Relaxed structures: amorphous In72Zn19W9 oxide

A learned potential made each cell by melting and quenching, and DFT then relaxed it at 0 K.

A cell of the glass, with its volume free (In28O61W4Zn7), relaxed in r2SCAN+rVV10:
100
Lattice="10.9543 0 0 0 10.9543 0 0 0 10.9543" pbc="T T T"
O 8.395 10.354 0.192
O 0.221 0.546 0.271
O 10.265 5.717 0.524
O 2.621 5.654 0.764
Zn 3.745 7.467 0.784
W 6.902 9.646 0.752
O 1.392 2.953 0.87
In 8.725 4.316 1.202
O 2.067 8.5 1.158
O 3.086 0.22 1.33
O 4.41 3.024 1.423
O 5.678 5.85 1.406
O 6.027 0.043 1.554
In 9.66 7.587 1.648
O 5.187 8.53 1.596
In 0.917 4.844 1.807
In 1.065 10.344 1.823
O 7.273 3.12 2.244
O 7.777 8.752 2.203
In 2.749 2.086 2.326
In 4.02 4.969 2.251
O 8.375 6.07 2.617
O 10.146 3.824 2.67
In 4.338 10.103 2.738
In 6.506 7.149 2.776
O 10.654 9.103 2.839
O 0.239 6.449 3.025
O 0.887 1.116 3.145
O 2.396 4.014 3.295
O 3.478 6.812 3.42
In 1.634 7.87 3.513
O 2.408 9.794 3.637
W 6.665 3.253 3.896
O 5.184 4.283 3.983
In 10.4 2.308 4.122
Zn 9.558 10.04 4.133
In 9.707 5.386 4.185
O 8.912 0.908 4.301
O 3.404 1.549 4.283
O 6.308 1.617 4.483
O 5.156 9.881 4.628
O 6.034 7.361 4.814
O 7.902 4.064 4.897
In 1.705 0.322 5.006
O 7.954 9.293 4.998
In 3.319 3.551 5.249
O 10.801 4.024 5.284
In 3.972 6.942 5.457
Zn 4.763 0.738 5.608
O 9.453 6.791 5.665
O 10.862 9.811 5.659
Zn 7.814 1.136 5.814
O 1.929 7.796 5.808
W 6.455 8.976 5.851
O 0.21 1.46 6.035
O 3.985 5.196 6.407
O 4.856 2.567 6.565
In 10.915 7.936 6.647
O 3.023 0.246 6.691
O 6.239 10.664 6.728
O 2.21 3.198 6.948
O 4.556 8.383 6.955
In 0.219 3.32 7.203
In 8.248 6.142 7.201
O 7.105 8.072 7.306
In 2.689 9.289 7.322
In 10.43 0.072 7.436
O 7.732 1.937 7.473
Zn 5.343 4.255 7.463
In 3.461 2.031 8.095
O 9.542 4.503 8.055
O 6.702 5.351 8.203
O 0.706 9.374 8.177
O 8.682 10.296 8.239
O 9.728 7.203 8.34
In 6.79 0.375 8.677
O 10.507 1.813 8.682
Zn 4.958 8.385 8.912
O 1.548 6.675 9.008
In 8.463 2.996 9.112
O 4.412 3.805 9.281
O 4.809 1.057 9.401
O 1.096 3.952 9.374
O 3.199 9.352 9.415
In 10.71 5.628 9.461
In 8.905 8.753 9.527
O 2.07 1.396 9.573
In 2.91 5.185 9.625
O 4.451 6.801 9.924
O 6.118 9.591 9.942
In 1.38 8.462 10.087
O 7.302 1.667 10.217
In 6.364 6.034 10.278
Zn 3.492 0.06 10.397
W 0.532 2.11 10.4
O 7.336 4.255 10.611
In 5.606 2.658 10.775
O 9.877 3.053 10.775
O 7.636 7.636 10.807
O 10.446 8.509 10.886

A cell of the glass, with its volume free (In28O59W3Zn8), relaxed in r2SCAN+rVV10:
98
Lattice="10.839 0 0 0 10.839 0 0 0 10.839" pbc="T T T"
O 5.279 1.555 0.1
O 10.636 2.023 0.137
O 9.067 5.121 0.125
In 8.263 9.9 0.14
O 1.627 9.514 0.194
O 5.881 4.233 0.383
In 4.161 10.674 0.632
O 9.198 8.073 0.702
In 3.748 2.853 1.016
O 6.803 6.74 0.956
O 1.135 6.924 0.962
O 0.344 4.294 1.125
O 7.959 2.681 1.312
O 6.166 10.107 1.497
In 7.605 4.721 1.629
O 3.046 4.754 1.603
In 4.849 5.807 1.577
O 8.808 0.209 1.784
O 4.307 7.816 1.809
Zn 9.78 1.879 1.885
In 2.281 8.525 1.891
In 6.768 1.165 2.237
Zn 10.762 6.074 2.253
Zn 8.113 7.636 2.255
O 3.517 10.251 2.545
O 2.399 2.117 2.639
O 5.092 2.257 2.793
O 8.909 5.913 2.868
In 1.386 3.782 3.151
O 6.18 5.225 3.163
In 5.344 8.952 3.273
O 10.222 2.852 3.417
Zn 8.667 10.321 3.536
O 7.399 8.716 3.68
O 1.815 8.236 3.805
O 0.904 5.605 3.861
In 3.577 1.019 4.002
O 7.657 1.083 4.232
In 5.403 3.747 4.325
O 9.933 9.188 4.297
O 3.375 4.576 4.546
Zn 7.977 5.577 4.495
In 2.563 6.577 4.835
O 4.612 7.466 4.801
O 5.069 10.454 4.81
In 9.131 2.537 5.113
O 7.421 3.928 5.343
In 0.864 9.241 5.344
O 2.105 0.259 5.431
O 4.638 2.3 5.555
In 8.541 8.55 5.678
O 0.426 2.447 5.901
O 7.609 6.789 5.892
Zn 4.065 9.198 5.873
In 6.34 0.969 6.033
O 10.501 7.508 6.413
O 2.418 8.293 6.402
In 3.088 3.946 6.497
In 5.707 6.716 6.58
O 10.602 10.647 6.561
O 1.564 5.472 6.728
W 1.159 1.12 6.89
O 8.173 1.928 6.879
O 7.643 9.983 6.913
O 9.663 4.939 7.08
O 4.459 5.25 7.23
O 2.588 2.252 7.48
Zn 7.668 3.944 7.491
W 0.028 6.139 7.533
O 4.913 8.386 7.511
O 5.047 0.472 7.636
In 9.1 0.387 8.055
O 2.005 10.592 8.208
O 0.079 1.551 8.395
O 6.951 5.696 8.413
O 5.944 3.043 8.487
In 2.917 8.649 8.482
In 6.12 9.823 8.507
In 4.111 1.835 8.908
O 9.848 6.931 8.95
O 1.532 7.108 8.976
O 0.542 4.595 9.231
In 5.148 4.899 9.233
O 8.833 3.237 9.323
O 7.544 0.467 9.545
O 10.039 10.029 9.659
O 3.381 3.8 9.801
O 7.055 8.549 9.81
In 8.013 6.694 9.93
O 4.367 9.419 9.874
In 0.971 0.427 10.038
In 7.03 2.448 10.176
O 4.194 6.476 10.29
In 0.118 8.156 10.336
W 10.266 3.771 10.386
In 2.249 5.558 10.503
O 2.811 1.261 10.587
Zn 5.381 7.999 10.827

A cell of the glass, with its volume free (In28O61W4Zn7), relaxed in r2SCAN+rVV10:
100
Lattice="11.0221 0 0 0 11.0221 0 0 0 11.0221" pbc="T T T"
O 2.58 3.346 0.141
In 4.257 10.403 0.304
In 6.681 1.653 0.379
O 1.175 9.429 0.466
O 0.658 1.717 0.62
In 6.981 8.455 0.748
In 9.653 2.282 1.129
O 6.911 3.751 1.149
O 10.064 4.413 1.125
O 4.499 4.759 1.226
O 4.992 8.602 1.245
Zn 9.163 6.248 1.349
O 4.763 1.13 1.513
O 7.223 6.378 1.501
O 10.006 10.877 1.453
O 2.665 7.102 1.686
In 0.818 5.649 1.924
In 3.348 2.925 1.972
O 7.918 1.549 2.072
W 6.12 5.033 2.057
In 1.052 10.773 2.052
O 3.155 9.826 2.316
O 7.845 8.972 2.531
O 10.442 7.027 2.565
W 3.883 8.027 2.739
Zn 8.401 10.862 2.673
O 2.059 1.341 2.917
O 1.905 4.283 2.906
O 5.106 6.684 2.989
In 4.131 0.431 3.492
O 6.373 4.509 3.747
O 0.28 9.866 3.819
O 4.098 2.618 3.862
In 9.663 8.447 3.872
Zn 6.738 8.133 4.048
In 1.17 2.861 4.125
O 5.094 9.071 4.06
O 2.815 7.674 4.253
O 10.329 2.099 4.545
O 8.727 10.383 4.539
O 8.2 7.243 4.777
In 5.819 2.838 4.903
O 5.665 0.646 5.028
O 10.222 4.742 4.99
O 7.861 2.414 5.07
O 3.051 10.57 5.054
Zn 10.438 0.235 5.188
In 1.542 9.038 5.267
W 9.301 3.414 5.742
In 7.544 0.424 5.931
Zn 3.758 6.989 5.863
O 10.758 7.965 5.937
O 1.833 2.573 6.002
In 4.688 9.793 6.149
Zn 2.26 0.806 6.33
O 2.548 5.642 6.409
In 9.19 6.503 6.441
O 8.087 4.615 6.612
O 0.796 10.529 6.607
O 5.086 3.14 6.837
O 5.229 7.807 6.754
In 3.12 3.807 6.943
O 9.311 0.137 6.951
O 2.6 8.406 7.048
O 10.081 2.828 7.209
O 6.243 10.533 7.405
O 3.651 0.169 7.608
In 10.21 9.352 7.575
O 7.348 1.919 7.845
In 1.368 6.803 7.76
O 8.496 8.081 7.81
O 10.584 5.885 7.982
In 5.229 1.417 8.175
In 6.994 3.909 8.487
In 9.454 1.355 8.672
In 4.695 7.308 8.735
In 2.149 10.101 8.665
O 2.919 2.862 8.767
O 5.412 5.288 8.845
In 7.279 9.665 8.91
O 0.655 0.738 8.993
O 0.633 8.593 8.987
O 2.905 6.254 9.331
Zn 8.12 6.916 9.342
O 9.205 10.296 9.401
O 0.316 3.234 9.498
O 8.306 5.076 9.599
O 6.441 7.927 9.749
O 3.582 8.941 9.819
O 5.564 2.651 9.863
In 10.346 4.962 9.907
In 4.051 4.297 10.043
W 1.567 2.028 10.053
O 2.841 0.598 10.32
O 8.61 2.142 10.367
In 2.055 7.684 10.726
O 6.355 10.616 10.661
O 0.553 6.275 10.969
O 8.91 7.787 10.999
In 10.232 9.39 10.957

A cell of the glass, with its volume free (In28O61W4Zn7), relaxed in r2SCAN+rVV10:
100
Lattice="11.0377 0 0 0 11.0377 0 0 0 11.0377" pbc="T T T"
O 5.023 3.662 0.138
O 2.144 4.141 0.087
O 10.676 7.07 0.173
W 9.733 1.79 0.335
O 4.858 6.89 0.344
O 0.245 9.534 0.504
In 6.918 7.259 0.702
W 1.26 7.839 0.746
O 8.309 2.841 0.814
In 3.776 5.2 0.787
In 9.234 5.209 0.773
O 9.061 0.222 0.871
In 4.502 1.709 1.018
Zn 6.605 3.712 1.223
O 6.078 0.306 1.347
In 1.425 0.036 1.412
Zn 4.369 8.719 1.478
O 2.495 9.16 1.497
O 7.25 5.44 1.637
In 0.847 3.849 1.735
O 2.004 6.454 1.712
In 9.514 9.258 1.661
O 10.773 1.983 2.047
O 2.821 1.349 2.141
O 10.36 5.084 2.433
O 8.462 7.651 2.491
O 5.899 8.191 2.548
O 5.643 2.678 2.633
O 0.144 8.17 2.703
In 7.101 1.11 2.916
O 4.317 5.348 2.85
Zn 6.034 6.302 3.118
O 8.674 10.5 3.311
O 2.049 3.899 3.409
O 0.849 10.954 3.484
O 8.44 2.329 3.841
In 9.957 6.632 3.757
In 10.039 1.035 3.901
In 2.51 5.951 3.899
In 1.937 1.855 4.032
In 7.314 8.996 3.982
O 3.108 7.994 4.144
In 4.915 3.839 4.281
In 1.297 9.013 4.254
O 6.121 10.92 4.428
O 6.617 5.204 4.547
O 0.753 6.462 4.919
O 3.699 2.126 5.015
O 8.882 8.014 5.122
O 0.237 2.072 5.179
O 6.083 2.396 5.41
In 7.909 3.627 5.416
O 9.312 5.314 5.421
O 3.667 10.564 5.437
W 4.978 0.827 5.541
O 3.828 5.222 5.604
O 6.167 8.203 5.654
In 4.076 8.467 5.923
In 7.558 6.552 6.126
O 0.66 9.393 6.167
In 11.034 5.603 6.673
In 9.716 9.114 6.745
O 8.198 10.576 6.716
O 8.784 2.463 6.915
Zn 10.683 2.489 6.954
O 2.783 7.2 7.006
O 7.109 4.848 7.126
O 5.325 0.607 7.274
W 3.541 5.295 7.447
In 6.714 9.343 7.568
O 8.112 7.842 7.834
O 4.117 3.657 7.856
O 1.8 4.996 7.944
O 10.778 7.226 7.906
O 4.706 8.942 7.949
In 1.437 8.453 8.023
In 7.839 1.123 8.165
O 1.054 2.016 8.151
O 10.357 4.271 8.157
O 4.581 6.143 8.63
In 8.299 4.264 8.66
O 10.418 9.61 8.739
O 2.263 10.17 8.815
In 0.535 0.255 9.082
In 4.283 10.699 9.109
O 7.022 2.747 9.215
O 6.731 10.72 9.164
Zn 5.133 2.901 9.313
In 0.987 3.624 9.449
In 9.432 7.756 9.517
O 9.532 1.481 9.562
Zn 4.337 7.786 9.664
O 4.051 1.423 10.055
O 8.34 5.927 10.085
O 2.147 7.658 10.211
O 4.886 9.398 10.722
O 0.625 1.23 10.912
O 10.535 3.697 10.985
O 8.128 8.761 10.99
Zn 6.763 10.263 10.993

A cell of the glass, with its volume free (In28O59W3Zn8), relaxed in r2SCAN+rVV10:
98
Lattice="10.9646 0 0 0 10.9646 0 0 0 10.9646" pbc="T T T"
O 0.744 8.408 0.292
O 9.51 2.22 0.727
In 5.325 1.944 0.808
O 0.724 0.516 1.004
O 1.769 5.96 1.013
O 10.303 4.709 1.127
In 7.534 7.551 1.083
In 1.364 3.937 1.187
W 8.723 3.695 1.288
O 4.868 5.397 1.378
In 10.774 6.856 1.385
Zn 1.652 9.865 1.361
In 9.851 10.693 1.64
In 3.581 6.995 1.735
O 5.759 8.367 1.691
O 3.336 9.122 1.706
O 3.519 2.643 1.953
O 6.933 3.202 2.059
O 9.038 8.742 2.123
O 8.104 5.714 2.246
O 5.86 0.769 2.5
Zn 6.207 5.032 2.66
In 4.9 9.982 2.851
O 1.195 3.034 3.092
O 9.086 0.778 3.215
O 9.184 3.437 3.21
O 0.461 9.69 3.155
O 3.06 0.275 3.379
W 2.791 2.047 3.497
O 10.763 6.592 3.481
In 7.265 1.776 3.69
O 3.223 6.671 3.727
In 9.861 8.565 4.039
In 9.217 5.242 4.158
In 10.425 2.072 4.266
O 6.1 5.776 4.393
Zn 1.574 10.205 4.551
O 4.87 9.221 4.739
O 3.874 2.631 4.765
In 1.55 6.888 4.832
O 1.311 1.348 4.936
In 4.818 7.213 5.076
O 8.316 9.324 5.212
O 6.425 0.569 5.376
O 7.15 3.195 5.372
O 10.138 3.591 5.744
O 0.185 8.254 5.665
O 9.083 1.021 5.753
O 8.763 6.21 5.86
O 2.407 10.113 6.228
In 6.81 5.249 6.308
O 1.129 5.496 6.338
W 7.914 10.656 6.312
In 5.455 2.327 6.43
O 3.112 7.258 6.396
In 4.552 10.113 6.584
In 1.974 1.16 6.937
In 8.654 2.727 7.015
O 4.971 4.277 6.986
O 5.857 6.999 6.954
In 3.159 5.25 7.118
In 10.412 6.9 7.119
O 6.471 9.852 7.312
O 4.094 1.06 7.376
O 2.266 3.176 7.535
In 0.324 3.901 7.566
Zn 2.313 8.683 7.644
O 7.087 1.542 7.821
O 8.873 10.37 7.839
O 7.662 4.33 8.066
O 10.223 2.275 8.396
O 8.854 7.687 8.357
In 6.762 8.076 8.417
O 0.844 7.894 8.568
O 3.941 9.4 8.569
O 10.48 5.414 8.66
O 1.541 0.376 8.803
O 2.988 5.349 9.192
Zn 3.407 0.267 9.254
Zn 6.706 3.072 9.304
Zn 3.029 3.31 9.391
In 8.595 5.727 9.427
In 7.671 0.143 9.493
In 10.214 8.731 9.723
O 6.649 6.584 9.983
Zn 1.941 6.95 10.02
In 0.142 1.312 10.081
O 4.866 3.36 10.091
O 6.799 9.319 10.137
In 4.875 5.526 10.263
O 1.468 2.941 10.423
O 9.558 10.599 10.449
O 7.025 1.671 10.618
O 3.806 7.388 10.589
O 7.852 4.279 10.776
In 4.76 9.212 10.761
O 4.307 0.29 10.901
O 9.268 7.133 10.915
